Relaxed structures: Fm-3m Cs2GeF6(110) on P42/mnm FeGa3(101)

1 cell of Cs2GeF6(110) on 1 of FeGa3(101), with [1-10] along [010]; the film is strained by +1.1% and −1.3% in the plane and +0.1% along its normal. The learned potential PET-MAD placed the film on the substrate, for up to three pairs of terminations. DFT then relaxed up to 6 Å on each side of the interface, with the rest of the substrate held and the rest of the film rigid, and the same atoms of each slab alone.

The interface (12 Cs, 36 F, 20 Fe, 60 Ga and 6 Ge atoms), relaxed in r2SCAN+rVV10:
134
Lattice="6.1677 0 0 0 8.9322 0 0 0 56" pbc="T T F"
Ga 2.945 5.774 7.336
Ga 4.331 8.313 7.553
Ga 5.029 3.736 7.689
Fe 3.95 1.659 7.912
Fe 5.17 6.125 7.896
Ga 2.201 0.602 8.924
Ga 0.908 5.13 8.858
Ga 2.822 3.223 9.188
Ga 0.175 7.689 9.198
Ga 5.249 1.295 9.75
Ga 4.047 5.773 9.868
Fe 0.976 0.174 10.861
Fe 2.097 4.646 10.881
Ga 0.931 2.624 11.22
Ga 2.109 7.077 11.229
Ga 3.099 0.856 11.567
Ga 6.156 5.31 11.577
Ga 4.009 3.499 11.882
Ga 5.226 7.978 11.901
Fe 5.213 1.493 12.26
Fe 4.041 5.963 12.267
Ga 0.958 0.384 13.32
Ga 2.126 4.85 13.32
Ga 0 2.959 13.802
Ga 3.084 7.425 13.802
Ga 4.042 1.068 14.283
Ga 5.21 5.534 14.283
Fe 0.966 4.421 15.333
Fe 2.118 8.887 15.333
Ga 2.126 2.39 15.668
Ga 0.958 6.856 15.668
Ga 0 0.622 16.032
Ga 3.084 5.088 16.032
Ga 5.21 3.32 16.396
Ga 4.042 7.786 16.396
Fe 4.05 1.289 16.731
Fe 5.202 5.755 16.731
Ga 2.126 0.176 17.782
Ga 0.958 4.642 17.782
Ga 3.084 2.751 18.263
Ga 0 7.217 18.263
Ga 5.21 0.86 18.744
Ga 4.042 5.326 18.744
Fe 2.118 4.214 19.795
Fe 0.966 8.68 19.795
Ga 0.958 2.183 20.13
Ga 2.126 6.649 20.13
Ga 3.084 0.415 20.494
Ga 0 4.881 20.494
Ga 4.042 3.112 20.858
Ga 5.21 7.579 20.858
Fe 5.202 1.082 21.192
Fe 4.05 5.548 21.192
Ga 2.126 4.435 22.243
Ga 0.958 8.901 22.243
Ga 0 2.544 22.724
Ga 3.084 7.01 22.724
Ga 4.042 0.653 23.205
Ga 5.21 5.119 23.205
Fe 0.95 4.001 24.252
Fe 2.123 8.466 24.271
Ga 2.123 1.967 24.639
Ga 0.926 6.453 24.689
Ga 0.009 0.176 24.911
Ga 3.066 4.667 24.929
Ga 5.171 2.902 25.275
Ga 4.036 7.352 25.297
Fe 4.063 0.85 25.662
Fe 5.168 5.324 25.659
Ga 0.961 4.165 26.629
Ga 2.14 8.661 26.755
Ga 3.275 2.271 27.296
Ga 5.865 6.712 27.397
Ga 5.305 0.398 27.545
Ga 4.025 4.797 27.713
Fe 2.121 3.796 28.602
Ga 1.884 6.168 28.71
Fe 0.854 8.31 28.68
Ga 1.135 1.718 28.835
Ga 6.108 4.307 29.177
F 5.99 8.207 30.62
F 2.327 8.347 30.685
Cs 4.098 1.657 31.727
Cs 4.115 6.078 31.899
F 0.968 1.158 31.955
F 1.095 6.498 31.999
Ge 1.045 8.294 31.966
F 2.314 8.345 33.24
F 5.879 8.272 33.178
F 2.794 3.808 33.7
F 5.338 3.808 33.701
Cs 0.977 1.571 35.016
F 4.063 1.993 34.97
Ge 4.062 3.796 34.985
F 4.064 5.603 34.995
Cs 0.985 6.037 35.018
F 2.781 3.794 36.264
F 5.344 3.793 36.264
F 2.26 8.257 36.825
F 5.865 8.257 36.825
F 0.979 1.123 38.107
Cs 4.062 1.569 38.109
Cs 4.063 6.016 38.11
F 0.979 6.462 38.112
Ge 0.979 8.258 38.109
F 2.26 8.26 39.393
F 5.865 8.26 39.393
F 2.781 3.791 39.954
F 5.344 3.791 39.954
Cs 0.98 1.55 41.239
F 4.063 1.996 41.241
Ge 4.062 3.792 41.238
F 4.062 5.589 41.236
Cs 0.978 6.035 41.237
F 2.781 3.794 42.522
F 5.344 3.793 42.522
F 2.26 8.257 43.083
F 5.865 8.257 43.083
F 0.978 1.132 44.369
Cs 4.062 1.586 44.359
Cs 4.065 5.999 44.358
F 0.978 6.452 44.371
Ge 0.979 8.259 44.36
F 2.243 8.259 45.652
F 5.881 8.258 45.653
F 2.791 3.79 46.188
F 5.332 3.791 46.188
Cs 0.984 1.635 47.494
F 4.063 1.983 47.457
Ge 4.062 3.793 47.503
F 4.061 5.603 47.45
Cs 0.98 5.95 47.479
F 2.744 3.793 48.71
F 5.381 3.796 48.709

The strained slab of Fm-3m Cs2GeF6(110) alone (12 Cs, 36 F and 6 Ge atoms), relaxed in r2SCAN+rVV10:
54
Lattice="6.1677 0 0 0 8.9322 0 0 0 32" pbc="T T F"
F 2.26 8.243 6.965
F 5.792 8.24 6.963
F 0.94 1.119 8.222
Cs 4.028 1.464 8.19
Cs 4.03 6.088 8.188
F 0.943 6.432 8.22
Ge 0.942 8.242 8.171
F 2.212 8.241 9.487
F 5.838 8.24 9.486
F 2.761 3.775 10.021
F 5.291 3.774 10.022
Cs 0.944 1.514 11.319
F 4.025 1.968 11.303
Ge 4.027 3.775 11.314
F 4.025 5.58 11.306
Cs 0.942 6.032 11.316
F 2.745 3.773 12.591
F 5.308 3.773 12.591
F 2.223 8.236 13.152
F 5.829 8.236 13.152
F 0.942 1.102 14.434
Cs 4.025 1.548 14.435
Cs 4.027 5.995 14.437
F 0.943 6.441 14.439
Ge 0.942 8.238 14.436
F 2.224 8.239 15.72
F 5.828 8.239 15.72
F 2.745 3.77 16.281
F 5.307 3.77 16.281
Cs 0.943 1.529 17.566
F 4.026 1.975 17.567
Ge 4.026 3.772 17.565
F 4.026 5.568 17.562
Cs 0.941 6.014 17.564
F 2.745 3.773 18.849
F 5.308 3.773 18.849
F 2.223 8.236 19.41
F 5.829 8.236 19.41
F 0.941 1.111 20.696
Cs 4.026 1.565 20.686
Cs 4.029 5.978 20.684
F 0.941 6.431 20.698
Ge 0.943 8.238 20.687
F 2.207 8.238 21.978
F 5.844 8.238 21.979
F 2.754 3.77 22.515
F 5.296 3.77 22.514
Cs 0.947 1.614 23.821
F 4.027 1.962 23.784
Ge 4.026 3.772 23.83
F 4.024 5.582 23.777
Cs 0.943 5.93 23.806
F 2.708 3.773 25.037
F 5.344 3.775 25.036

The interface (12 Cs, 36 F, 20 Fe, 60 Ga and 6 Ge atoms), relaxed in r2SCAN+rVV10:
134
Lattice="6.1677 0 0 0 8.9322 0 0 0 56" pbc="T T F"
Ga 3.166 2.807 7.286
Ga 5.2 1.159 7.432
Ga 3.972 5.5 7.506
Fe 2.162 4.585 8.604
Fe 0.869 0.269 8.68
Ga 0.863 2.662 8.82
Ga 2.048 7.112 8.779
Ga 6.16 5.362 8.962
Ga 3.056 0.81 9.252
Ga 5.235 7.924 9.52
Ga 4.065 3.527 9.776
Fe 4.041 5.962 9.936
Fe 5.197 1.483 9.995
Ga 2.053 4.872 10.98
Ga 0.935 0.353 11.051
Ga 0.002 2.959 11.496
Ga 3.085 7.429 11.46
Ga 5.233 5.558 11.922
Ga 4.026 1.07 11.971
Fe 0.966 4.421 13.026
Fe 2.118 8.887 13.026
Ga 2.126 2.39 13.361
Ga 0.958 6.856 13.361
Ga 0 0.622 13.725
Ga 3.084 5.088 13.725
Ga 5.21 3.32 14.089
Ga 4.042 7.786 14.089
Fe 4.05 1.289 14.423
Fe 5.202 5.755 14.423
Ga 2.126 0.176 15.474
Ga 0.958 4.642 15.474
Ga 3.084 2.751 15.955
Ga 0 7.217 15.955
Ga 5.21 0.86 16.436
Ga 4.042 5.326 16.436
Fe 2.118 4.214 17.487
Fe 0.966 8.68 17.487
Ga 0.958 2.183 17.822
Ga 2.126 6.649 17.822
Ga 3.084 0.415 18.186
Ga 0 4.881 18.186
Ga 4.042 3.112 18.55
Ga 5.21 7.579 18.55
Fe 5.202 1.082 18.885
Fe 4.05 5.548 18.885
Ga 2.126 4.435 19.936
Ga 0.958 8.901 19.936
Ga 0 2.544 20.417
Ga 3.084 7.01 20.417
Ga 4.042 0.653 20.898
Ga 5.21 5.119 20.898
Fe 0.966 4.006 21.948
Fe 2.118 8.472 21.948
Ga 2.126 1.976 22.283
Ga 0.958 6.442 22.283
Ga 0 0.207 22.647
Ga 3.084 4.673 22.647
Ga 5.21 2.905 23.011
Ga 4.042 7.371 23.011
Fe 4.05 0.875 23.346
Fe 5.202 5.341 23.346
Ga 0.953 4.222 24.389
Ga 2.144 8.697 24.422
Ga 3.146 2.327 24.901
Ga 0.022 6.778 24.924
Ga 4.032 4.905 25.345
Ga 5.138 0.37 25.377
Fe 2.11 3.804 26.376
Fe 0.984 8.262 26.433
Ga 0.955 1.764 26.486
Ga 2.183 6.31 26.911
Ga 0.003 4.602 27.09
Ga 3.067 0.026 27.354
Ga 3.983 2.695 27.558
Ga 5.046 7.189 27.57
Fe 5.228 0.738 27.743
Fe 4.008 5.073 27.732
Ga 0.798 8.613 28.735
Ga 0.176 2.561 28.883
Ga 2.147 4.2 28.897
F 0.858 7.533 30.462
F 3.404 7.561 30.749
Cs 5.09 5.243 31.658
F 1.966 0.408 31.881
Cs 5.002 0.846 31.93
F 2.017 5.757 31.931
Ge 2.057 7.544 31.905
F 0.63 7.539 33.014
F 3.205 7.584 33.292
F 0.123 3.101 33.701
F 3.744 3.105 33.696
Cs 1.922 0.872 34.988
F 5.013 1.314 35.005
Ge 5.014 3.124 34.981
F 5.016 4.925 34.96
Cs 1.929 5.355 34.988
F 0.127 3.129 36.258
F 3.732 3.129 36.258
F 0.648 7.593 36.819
F 3.21 7.593 36.819
F 1.929 0.458 38.101
Cs 5.012 0.904 38.103
Cs 5.014 5.351 38.104
F 1.93 5.797 38.106
Ge 1.929 7.594 38.103
F 0.648 7.595 39.387
F 3.211 7.595 39.387
F 0.127 3.126 39.948
F 3.732 3.126 39.948
Cs 1.93 0.885 41.233
F 5.013 1.331 41.235
Ge 5.013 3.128 41.232
F 5.013 4.924 41.23
Cs 1.928 5.37 41.231
F 0.127 3.129 42.516
F 3.732 3.129 42.516
F 0.648 7.593 43.077
F 3.21 7.593 43.077
F 1.928 0.468 44.363
Cs 5.013 0.921 44.353
Cs 5.016 5.334 44.352
F 1.928 5.787 44.365
Ge 1.93 7.594 44.354
F 0.664 7.594 45.647
F 3.194 7.594 45.646
F 0.116 3.127 46.181
F 3.741 3.126 46.182
F 5.011 4.939 47.444
Cs 1.934 0.97 47.488
F 5.014 1.318 47.451
Ge 5.013 3.128 47.497
Cs 1.93 5.286 47.473
F 0.164 3.131 48.703
F 3.695 3.129 48.704

The interface (12 Cs, 36 F, 20 Fe, 60 Ga and 6 Ge atoms), relaxed in r2SCAN+rVV10:
134
Lattice="6.1677 0 0 0 8.9322 0 0 0 56" pbc="T T F"
Ga 0.41 5.141 7.277
Ga 2.869 2.902 7.496
Ga 4.122 5.48 7.908
Fe 2.047 4.749 8.841
Fe 0.893 0.374 9.149
Ga 0.744 2.756 9.139
Ga 2.091 7.236 9.115
Ga 3.16 0.93 9.297
Ga 5.147 8.011 9.817
Ga 0.026 5.476 9.854
Ga 4.041 3.53 9.989
Fe 5.256 1.493 10.28
Fe 4.001 5.986 10.303
Ga 1.009 0.386 11.411
Ga 2.151 4.838 11.376
Ga 3.062 7.458 11.807
Ga 6.135 2.969 11.861
Ga 4.039 1.075 12.287
Ga 5.172 5.582 12.348
Fe 0.966 4.421 13.383
Fe 2.118 8.887 13.383
Ga 2.126 2.39 13.718
Ga 0.958 6.856 13.718
Ga 0 0.622 14.082
Ga 3.084 5.088 14.082
Ga 5.21 3.32 14.446
Ga 4.042 7.786 14.446
Fe 4.05 1.289 14.781
Fe 5.202 5.755 14.781
Ga 2.126 0.176 15.831
Ga 0.958 4.642 15.831
Ga 3.084 2.751 16.312
Ga 0 7.217 16.312
Ga 5.21 0.86 16.794
Ga 4.042 5.326 16.794
Fe 2.118 4.214 17.844
Fe 0.966 8.68 17.844
Ga 0.958 2.183 18.179
Ga 2.126 6.649 18.179
Ga 3.084 0.415 18.543
Ga 0 4.881 18.543
Ga 4.042 3.112 18.907
Ga 5.21 7.579 18.907
Fe 5.202 1.082 19.242
Fe 4.05 5.548 19.242
Ga 2.126 4.435 20.293
Ga 0.958 8.901 20.293
Ga 0 2.544 20.774
Ga 3.084 7.01 20.774
Ga 4.042 0.653 21.255
Ga 5.21 5.119 21.255
Fe 0.966 4.006 22.305
Fe 2.118 8.472 22.305
Ga 2.126 1.976 22.64
Ga 0.958 6.442 22.64
Ga 0 0.207 23.004
Ga 3.084 4.673 23.004
Ga 5.21 2.905 23.368
Ga 4.042 7.371 23.368
Fe 4.05 0.875 23.703
Fe 5.202 5.341 23.703
Ga 0.994 4.21 24.708
Ga 2.129 8.683 24.799
Ga 3.083 2.324 25.23
Ga 0.015 6.774 25.263
Ga 5.145 0.455 25.739
Ga 3.965 4.938 25.702
Fe 2.11 3.773 26.741
Fe 0.891 8.263 26.784
Ga 1.087 1.649 27.148
Ga 6.118 4.376 27.127
Ga 2.16 6.279 27.255
Ga 3.003 8.778 27.739
Ga 3.849 2.562 27.895
Ga 5.238 7.103 27.895
Fe 5.226 0.583 28.123
Fe 4.131 4.996 28.173
Ga 2.067 4.472 29.164
Ga 6.071 2.571 29.278
Ga 5.892 5.174 29.696
F 5.005 8.873 30.519
F 1.411 8.849 30.728
Cs 3.11 2.11 31.903
Cs 3.079 6.674 31.936
F 6.167 7.022 31.896
Ge 0.043 8.829 31.87
F 0.028 1.707 31.955
F 4.855 8.827 33.082
F 1.232 8.807 33.246
F 1.803 4.354 33.74
F 4.35 4.357 33.742
Cs 6.157 2.093 35.02
F 3.075 2.542 35.015
Ge 3.073 4.35 35.023
F 3.073 6.156 35.034
Cs 6.153 6.603 35.009
F 1.791 4.343 36.299
F 4.354 4.343 36.299
F 1.27 8.806 36.86
F 4.875 8.807 36.86
F 6.156 1.672 38.141
Cs 3.072 2.118 38.143
Cs 3.073 6.566 38.144
F 6.157 7.011 38.146
Ge 6.156 8.808 38.144
F 1.27 8.809 39.428
F 4.875 8.809 39.428
F 1.791 4.34 39.988
F 4.354 4.34 39.989
Cs 6.157 2.099 41.273
F 3.073 2.545 41.275
Ge 3.072 4.342 41.273
F 3.072 6.138 41.27
Cs 6.155 6.584 41.272
F 1.791 4.343 42.556
F 4.354 4.343 42.556
F 1.27 8.806 43.117
F 4.875 8.807 43.117
F 6.155 1.682 44.403
Cs 3.072 2.135 44.393
Cs 3.075 6.548 44.392
F 6.155 7.001 44.405
Ge 6.157 8.808 44.394
F 1.253 8.808 45.686
F 4.891 8.808 45.687
F 1.801 4.34 46.223
F 4.343 4.34 46.222
Cs 6.161 2.184 47.529
F 3.073 2.532 47.491
Ge 3.072 4.343 47.537
F 3.071 6.153 47.485
Cs 6.157 6.5 47.514
F 1.754 4.343 48.745
F 4.391 4.345 48.743
